Relaxed point defects in TiIr7 (Fm-3m)

Each is one defect in a periodic cell, named by the atoms that it adds and removes. Nearby atoms may have rearranged, and its site needn't be the most stable one. Unless it was free, the lattice is the bulk crystal's, which may come from another functional.

One Ti vacancy (Ir42Ti5), relaxed in r2SCAN:
47
Lattice="7.6956 -3.8478 3.8478 7.6956 3.8478 -3.8478 -3.8478 3.8478 7.6956" pbc="T T T"
Ir 3.848 1.924 -1.924
Ir 7.696 1.931 -1.931
Ir 5.777 3.847 -1.927
Ir 3.82 0.001 -0.001
Ti 7.696 0 0
Ir 11.571 -0.001 0.001
Ir 5.777 1.924 0
Ir 9.617 1.92 0.001
Ir 7.698 3.847 -0.027
Ti 3.848 3.85 0.002
Ir 3.848 -1.924 1.924
Ir 7.695 -1.931 1.931
Ir 1.918 -0.002 1.916
Ir 5.774 0.001 1.92
Ir 9.614 0 1.924
Ir 0 1.918 1.918
Ir 3.849 1.919 1.922
Ir 7.696 1.932 1.932
Ir 11.543 1.922 1.919
Ir 1.924 3.848 1.924
Ir 5.772 3.849 1.928
Ir 3.848 5.777 1.929
Ir 5.777 -1.932 3.846
Ir 9.614 -1.927 3.847
Ti 3.848 -0.026 3.822
Ir 7.694 -0.027 3.847
Ir -1.924 1.924 3.848
Ir 1.924 1.92 3.847
Ir 5.772 1.924 3.848
Ir 9.619 1.928 3.849
Ti 0 3.846 3.846
Ir 3.85 3.875 3.849
Ir 1.929 5.774 3.849
Ir 5.766 5.78 3.849
Ti 7.696 3.874 3.874
Ir 1.924 0 5.772
Ir 5.771 -0.001 5.768
Ir 0.001 1.926 5.776
Ir 3.848 1.916 5.764
Ir 7.695 1.929 5.773
Ir 1.929 3.847 5.772
Ir 5.769 3.847 5.776
Ir 9.625 3.849 5.78
Ir 3.846 0.001 7.723
Ir 1.927 1.928 7.694
Ir 5.766 1.924 7.695
Ir 5.766 0.001 9.622
